Relaxed structures: P6/mmm ThIr5(10-10) on Fm-3m HfN(100)

3 cells of ThIr5(10-10) on 7 of HfN(100), with [1-21-3] along [01-3]; the film is strained by +4.5% and −0.6% in the plane and −1.9% along its normal. The learned potential PET-MAD placed the film on the substrate, for up to three pairs of terminations. DFT then relaxed up to 6 Å on each side of the interface, with the rest of the substrate held and the rest of the film rigid, and the same atoms of each slab alone.

The interface (42 Hf, 45 Ir, 42 N and 9 Th atoms), relaxed in r2SCAN+rVV10:
138
Lattice="3.192 6.3839 0 -9.5759 3.192 0 0 0 38.4" pbc="T T F"
N -9.569 3.192 6.537
N -6.377 3.192 6.537
N -3.185 3.192 6.537
N 0.007 3.192 6.537
N -6.377 6.384 6.537
N -3.185 6.384 6.537
N 0.007 6.384 6.537
Hf -4.783 1.596 6.738
Hf -1.591 1.596 6.738
Hf -7.975 4.788 6.738
Hf -4.783 4.788 6.738
Hf -1.591 4.788 6.738
Hf 1.601 4.788 6.738
Hf -4.783 7.98 6.738
N -4.784 1.595 8.876
N -1.592 1.595 8.876
Hf -9.574 3.191 8.897
Hf -6.382 3.191 8.897
Hf -3.19 3.191 8.897
Hf 0.002 3.191 8.897
N -7.976 4.787 8.876
N -4.784 4.787 8.876
N -1.592 4.787 8.876
N 1.6 4.787 8.876
Hf -6.382 6.383 8.897
Hf -3.19 6.383 8.897
Hf 0.002 6.383 8.897
N -4.784 7.979 8.876
N 0 0 11.149
Hf -4.788 1.596 11.149
Hf -1.596 1.596 11.149
N -6.384 3.192 11.149
N -3.192 3.192 11.149
N 0 3.192 11.149
Hf -7.98 4.788 11.149
Hf -4.788 4.788 11.149
Hf -1.596 4.788 11.149
Hf 1.596 4.788 11.149
N -6.384 6.384 11.149
N -3.192 6.384 11.149
N 0 6.384 11.149
Hf -4.788 7.98 11.149
Hf -0.002 0.004 13.431
N -1.604 1.591 13.402
Hf -6.382 3.2 13.421
Hf -3.194 3.196 13.435
Hf 0 3.189 13.437
N -7.985 4.784 13.379
N -4.791 4.789 13.377
N -1.593 4.792 13.396
N 1.594 4.793 13.378
Hf -6.393 6.378 13.432
Hf -3.196 6.382 13.425
Hf -0.003 6.381 13.407
N -4.787 7.98 13.401
N -1.598 7.976 13.38
Hf -1.613 1.589 15.691
N -6.382 3.191 15.727
N -3.195 3.19 15.747
Hf -7.981 4.783 15.673
Hf -4.796 4.789 15.669
Hf -1.598 4.806 15.684
Hf 1.579 4.804 15.686
N -3.193 6.385 15.747
N -0.006 6.384 15.673
Hf -4.786 7.99 15.697
Hf -1.597 7.964 15.689
N -0.009 0.005 15.759
N -0.012 3.193 15.755
N -6.394 6.391 15.755
N -7.993 4.781 17.84
N -4.825 4.801 17.807
N 1.575 4.815 17.788
N -1.573 7.918 17.806
N -4.72 8.02 17.804
N -1.647 1.581 17.89
N -1.582 4.799 17.86
Hf -3.189 3.201 18.084
Hf 0.008 3.183 18.119
Hf -6.406 6.354 18.128
Hf -0.013 0.019 18.2
Hf -3.204 6.37 18.224
Hf -6.338 3.177 18.255
Hf 0.002 6.348 18.509
Ir -5.103 7.934 19.89
Ir -1.463 1.865 20.196
Ir -2.124 4.891 20.257
Ir -3.982 2.822 20.499
Ir 0.316 3.991 20.545
Ir -2.692 7.443 20.727
Ir -6.505 3.556 20.837
Ir 2.27 5.753 20.768
Ir -6.849 6.406 20.892
Ir -4.52 5.332 21.104
Ir -0.246 6.605 21.148
Ir -8.779 4.691 21.418
Ir -1.416 0.945 22.774
Ir -2.378 5.878 22.775
Ir -6.509 5.064 22.972
Th -4.925 8.109 22.996
Th -3.855 2.948 23.16
Th 0.239 3.989 23.216
Ir -8.746 4.372 24.18
Ir -4.448 5.56 24.441
Ir -0.252 6.616 24.357
Ir -1.55 2.067 25.194
Ir -6.341 3.661 25.188
Ir -2.085 4.725 25.188
Ir 2.171 5.789 25.188
Ir -6.87 6.324 25.194
Ir -2.614 7.387 25.194
Ir -3.946 2.868 25.954
Ir 0.31 3.932 25.954
Ir -5.01 8.188 25.954
Th -8.75 4.402 27.377
Th -4.494 5.465 27.377
Th -0.238 6.529 27.377
Ir -6.086 2.368 27.457
Ir -1.83 3.432 27.457
Ir -7.15 7.688 27.457
Ir -3.922 2.756 28.806
Ir 0.334 3.82 28.806
Ir -4.986 8.076 28.806
Ir -1.5 1.76 29.5
Ir -6.82 6.016 29.5
Ir -2.564 7.08 29.5
Ir -6.274 3.392 29.886
Ir -2.018 4.456 29.886
Ir 2.238 5.52 29.886
Ir -8.693 4.214 30.514
Ir -4.437 5.278 30.514
Ir -0.181 6.342 30.514
Th -3.845 2.567 31.589
Th 0.411 3.631 31.589
Th -4.909 7.887 31.589
Ir -1.326 0.834 31.911
Ir -6.646 5.09 31.911
Ir -2.39 6.154 31.911

The strained slab of P6/mmm ThIr5(10-10) alone (45 Ir and 9 Th atoms), relaxed in r2SCAN+rVV10:
54
Lattice="3.192 6.3839 0 -9.5759 3.192 0 0 0 25.6" pbc="T T F"
Ir -4.675 2.647 6.977
Ir -0.419 3.711 6.977
Ir -5.739 7.965 6.977
Ir 0.129 1.052 7.325
Ir -5.191 5.309 7.328
Ir -0.935 6.373 7.326
Ir -2.263 1.966 7.594
Ir -7.047 3.465 7.597
Ir -2.79 4.528 7.597
Ir 1.465 5.592 7.597
Ir -7.584 6.222 7.594
Ir -3.327 7.287 7.595
Ir -1.24 0.768 9.624
Ir -6.56 5.024 9.624
Ir -2.304 6.088 9.624
Th -4.194 2.794 9.734
Th 0.062 3.858 9.733
Th -5.258 8.114 9.733
Ir -8.726 4.454 11.049
Ir -4.47 5.518 11.05
Ir -0.214 6.582 11.049
Ir -1.576 2.054 11.897
Ir -6.367 3.647 11.892
Ir -2.111 4.711 11.892
Ir 2.144 5.775 11.892
Ir -6.896 6.31 11.897
Ir -2.64 7.374 11.897
Ir -3.972 2.855 12.658
Ir 0.284 3.919 12.658
Ir -5.036 8.175 12.658
Th -8.777 4.388 14.08
Th -4.521 5.452 14.08
Th -0.265 6.516 14.08
Ir -6.112 2.355 14.161
Ir -1.856 3.419 14.161
Ir -7.176 7.675 14.161
Ir -3.949 2.742 15.51
Ir 0.307 3.806 15.51
Ir -5.013 8.062 15.51
Ir -1.526 1.746 16.204
Ir -6.846 6.002 16.204
Ir -2.59 7.066 16.204
Ir -6.3 3.378 16.589
Ir -2.044 4.442 16.589
Ir 2.212 5.506 16.589
Ir -8.719 4.201 17.217
Ir -4.463 5.265 17.217
Ir -0.207 6.329 17.217
Th -3.871 2.553 18.293
Th 0.385 3.617 18.293
Th -4.935 7.873 18.293
Ir -1.352 0.82 18.615
Ir -6.672 5.076 18.615
Ir -2.416 6.14 18.615

The interface (42 Hf, 45 Ir, 42 N and 9 Th atoms), relaxed in r2SCAN+rVV10:
138
Lattice="3.192 6.3839 0 -9.5759 3.192 0 0 0 38.4" pbc="T T F"
N -9.569 3.192 6.518
N -6.377 3.192 6.518
N -3.185 3.192 6.518
N 0.007 3.192 6.518
N -6.377 6.384 6.518
N -3.185 6.384 6.518
N 0.007 6.384 6.518
Hf -4.783 1.596 6.719
Hf -1.591 1.596 6.719
Hf -7.975 4.788 6.719
Hf -4.783 4.788 6.719
Hf -1.591 4.788 6.719
Hf 1.601 4.788 6.719
Hf -4.783 7.98 6.719
N -4.784 1.595 8.857
N -1.592 1.595 8.857
Hf -9.574 3.191 8.879
Hf -6.382 3.191 8.879
Hf -3.19 3.191 8.879
Hf 0.002 3.191 8.879
N -7.976 4.787 8.857
N -4.784 4.787 8.857
N -1.592 4.787 8.857
N 1.6 4.787 8.857
Hf -6.382 6.383 8.879
Hf -3.19 6.383 8.879
Hf 0.002 6.383 8.879
N -4.784 7.979 8.857
N 0 0 11.13
Hf -4.788 1.596 11.13
Hf -1.596 1.596 11.13
N -6.384 3.192 11.13
N -3.192 3.192 11.13
N 0 3.192 11.13
Hf -7.98 4.788 11.13
Hf -4.788 4.788 11.13
Hf -1.596 4.788 11.13
Hf 1.596 4.788 11.13
N -6.384 6.384 11.13
N -3.192 6.384 11.13
N 0 6.384 11.13
Hf -4.788 7.98 11.13
N -4.785 4.786 13.348
N 1.582 4.777 13.326
N -4.779 7.982 13.323
N -1.597 1.599 13.354
Hf -9.572 3.194 13.448
Hf -6.373 3.21 13.438
Hf -3.189 3.191 13.409
Hf -0.007 3.172 13.42
N -7.979 4.792 13.36
N -1.588 4.79 13.354
Hf -6.389 6.38 13.439
Hf -3.198 6.375 13.42
Hf 0.006 6.392 13.422
N -1.601 7.975 13.351
Hf -4.767 1.636 15.612
Hf -1.607 4.737 15.628
Hf -4.774 4.795 15.649
Hf 1.591 4.778 15.611
Hf -4.806 7.983 15.607
Hf -1.587 1.614 15.656
N -6.381 3.208 15.744
N -3.192 3.192 15.73
N -0.002 3.184 15.748
Hf -7.998 4.794 15.671
N -6.389 6.376 15.744
N -3.176 6.392 15.703
N -0.013 6.384 15.693
N -0.011 0.008 15.755
N 1.492 4.799 17.75
N -4.723 7.986 17.743
N -4.747 1.626 17.788
N -1.616 4.758 17.758
N -4.747 4.816 17.93
Hf -3.168 6.428 17.903
Hf -0.046 6.377 17.853
N -1.621 1.581 17.976
Hf -6.36 3.169 17.957
N -7.992 4.768 18
Hf -6.4 6.449 18.011
Hf -6.397 9.48 17.978
Hf 0.029 3.246 18.272
Hf -3.171 3.161 18.382
Ir -1.469 4.856 19.85
Ir -1.964 8.064 19.914
Ir -6.429 7.835 20.318
Th -4.266 5.553 20.713
Th -7.952 4.373 20.773
Th 0.901 6.713 20.823
Ir 0.79 3.752 21.024
Ir -3.118 3.044 21.353
Ir -4.188 8.179 21.758
Ir -1.279 4.798 22.487
Ir -1.735 7.543 22.48
Ir -0.848 2.228 22.612
Ir -5.561 3.698 22.56
Ir -6.237 6.518 22.67
Ir -6.485 9.105 22.747
Ir -3.701 5.663 23.395
Ir -7.954 4.627 23.514
Ir 0.571 6.669 23.494
Ir -5.777 5.002 24.822
Ir -1.561 6.07 24.77
Ir -0.528 1.006 24.856
Th -3.156 3.018 24.862
Th 1.11 4.063 24.897
Th -4.173 8.285 24.951
Ir -7.95 4.582 26.336
Ir -3.694 5.646 26.336
Ir 0.562 6.71 26.336
Ir -0.767 2.184 27.103
Ir -5.558 3.778 27.098
Ir -1.302 4.842 27.098
Ir -6.087 6.44 27.103
Ir -1.831 7.504 27.103
Ir -6.622 9.098 27.098
Ir -3.16 2.981 27.901
Ir 1.096 4.045 27.901
Ir -4.224 8.301 27.901
Th -7.962 4.569 29.195
Th -3.706 5.633 29.195
Th 0.55 6.697 29.195
Ir -5.288 2.451 29.383
Ir -1.032 3.515 29.383
Ir -6.352 7.771 29.383
Ir -3.163 2.962 31.318
Ir 1.093 4.026 31.318
Ir -4.227 8.282 31.318
Ir -0.758 2.078 31.472
Ir -5.561 3.87 31.476
Ir -1.305 4.934 31.476
Ir 2.951 5.998 31.476
Ir -6.078 6.334 31.472
Ir -1.822 7.398 31.472
Ir -7.949 4.559 31.951
Ir -3.693 5.623 31.951
Ir 0.563 6.687 31.951

The strained slab of P6/mmm ThIr5(10-10) alone (45 Ir and 9 Th atoms), relaxed in r2SCAN+rVV10:
54
Lattice="3.192 6.3839 0 -9.5759 3.192 0 0 0 25.6" pbc="T T F"
Ir -5.265 2.506 6.934
Ir -1.013 3.579 6.936
Ir -6.333 7.813 6.934
Th -7.854 4.499 7.309
Th -3.607 5.554 7.309
Th 0.639 6.616 7.308
Ir -4.173 8.228 8.349
Ir -3.109 2.905 8.356
Ir 1.147 3.971 8.36
Ir -0.722 2.199 9.187
Ir -5.485 3.728 9.241
Ir -1.229 4.793 9.245
Ir -6.04 6.456 9.191
Ir -1.787 7.519 9.19
Ir -6.546 9.051 9.236
Ir -7.893 4.558 10.037
Ir -3.637 5.62 10.039
Ir 0.62 6.684 10.034
Ir -0.451 0.856 11.449
Th -3.112 2.98 11.548
Th 1.144 4.047 11.549
Ir -5.772 5.116 11.451
Ir -1.515 6.184 11.451
Th -4.176 8.302 11.546
Ir -7.902 4.605 12.967
Ir -3.646 5.669 12.967
Ir 0.609 6.733 12.967
Ir -0.719 2.208 13.734
Ir -5.51 3.801 13.729
Ir -1.254 4.865 13.729
Ir -6.039 6.464 13.734
Ir -1.783 7.528 13.734
Ir -6.574 9.121 13.729
Ir -3.112 3.004 14.532
Ir 1.144 4.068 14.532
Ir -4.176 8.324 14.532
Th -7.914 4.592 15.826
Th -3.658 5.656 15.826
Th 0.598 6.72 15.826
Ir -5.241 2.475 16.014
Ir -0.985 3.539 16.014
Ir -6.305 7.795 16.014
Ir -3.115 2.985 17.949
Ir 1.141 4.049 17.949
Ir -4.179 8.305 17.949
Ir -0.71 2.102 18.103
Ir -5.514 3.893 18.107
Ir -1.258 4.957 18.107
Ir 2.998 6.021 18.107
Ir -6.03 6.357 18.103
Ir -1.774 7.421 18.103
Ir -7.901 4.582 18.582
Ir -3.645 5.646 18.582
Ir 0.61 6.71 18.582
